Relaxed surfaces of AlGaRh2 (Fm-3m)

Miller indices refer to the conventional cell with roughly a = 6.0 Å. A slab's termination, or an adsorbate's site, needn't be the most stable one. Unless it was free, the lattice is the bulk crystal's, which may come from another functional.

A (110) slab (4 Al, 4 Ga and 8 Rh atoms), relaxed in RPBE:
16
Lattice="4.2937 0 0 0 6.0722 0 0 0 20.7806" pbc="T T F"
Ga 0 3.036 7.002
Al 0 0 7.155
Rh 2.147 1.525 7.263
Rh 2.147 4.547 7.263
Ga 2.147 0 9.299
Al 2.147 3.036 9.298
Rh 0 1.523 9.363
Rh 0 4.55 9.363
Rh 2.147 1.514 11.418
Rh 2.147 4.559 11.418
Al 0 0 11.483
Ga 0 3.036 11.481
Rh 0 1.511 13.518
Rh 0 4.561 13.518
Al 2.147 3.036 13.626
Ga 2.147 0 13.779

A (110) slab with H added as an adsorbate (8 Al, 8 Ga, 1 H and 16 Rh atoms), relaxed in RPBE with the first 16 atoms held:
33
Lattice="4.2937 6.0722 0 -4.2937 6.0722 0 0 0 20.7806" pbc="T T F"
Ga 0 3.036 5.752
Ga 0 9.108 5.752
Al 0 0 5.905
Al 0 6.072 5.905
Rh -2.147 4.547 6.013
Rh 2.147 4.547 6.013
Rh -2.147 7.598 6.013
Rh 2.147 7.598 6.013
Al -2.147 3.036 8.048
Al 2.147 3.036 8.048
Ga -2.147 6.072 8.049
Ga 2.147 6.072 8.049
Rh 0 1.523 8.113
Rh 0 4.55 8.113
Rh 0 7.595 8.113
Rh 0 10.622 8.113
Al -0.002 0.007 10.231
Ga 0.005 3.036 10.23
Rh -2.141 4.556 10.178
Rh 2.14 4.565 10.171
Al -0.002 6.065 10.231
Rh -2.154 7.58 10.171
Rh 2.153 7.589 10.178
Ga -0.008 9.108 10.23
Rh 0.023 1.557 12.319
Rh 0.023 4.515 12.319
Rh 0.004 7.554 12.261
Rh 0.004 10.662 12.261
Al -2.104 9.108 12.356
Al 2.095 9.108 12.354
Ga -2.139 6.065 12.58
Ga 2.154 6.08 12.58
H -0.452 3.036 13.322

A (110) slab with H added as an adsorbate (8 Al, 8 Ga, 1 H and 16 Rh atoms), relaxed in RPBE with the first 16 atoms held:
33
Lattice="4.2937 6.0722 0 -4.2937 6.0722 0 0 0 20.7806" pbc="T T F"
Ga 0 3.036 5.752
Ga 0 9.108 5.752
Al 0 0 5.905
Al 0 6.072 5.905
Rh -2.147 4.547 6.013
Rh 2.147 4.547 6.013
Rh -2.147 7.598 6.013
Rh 2.147 7.598 6.013
Al -2.147 3.036 8.048
Al 2.147 3.036 8.048
Ga -2.147 6.072 8.049
Ga 2.147 6.072 8.049
Rh 0 1.523 8.113
Rh 0 4.55 8.113
Rh 0 7.595 8.113
Rh 0 10.622 8.113
Ga 0 3.021 10.236
Rh -2.115 4.562 10.166
Rh 2.115 4.562 10.166
Al 0 6.091 10.238
Rh -2.148 7.59 10.176
Rh 2.148 7.59 10.176
Ga 0 9.116 10.232
Al 0 12.135 10.234
Rh 0 10.63 12.247
Rh 0 1.484 12.272
Rh 0 7.587 12.275
Al -2.138 3.05 12.397
Al 2.138 3.05 12.397
Rh 0 4.519 12.352
Ga -2.136 6.044 12.547
Ga 2.136 6.044 12.547
H 0 4.403 13.954
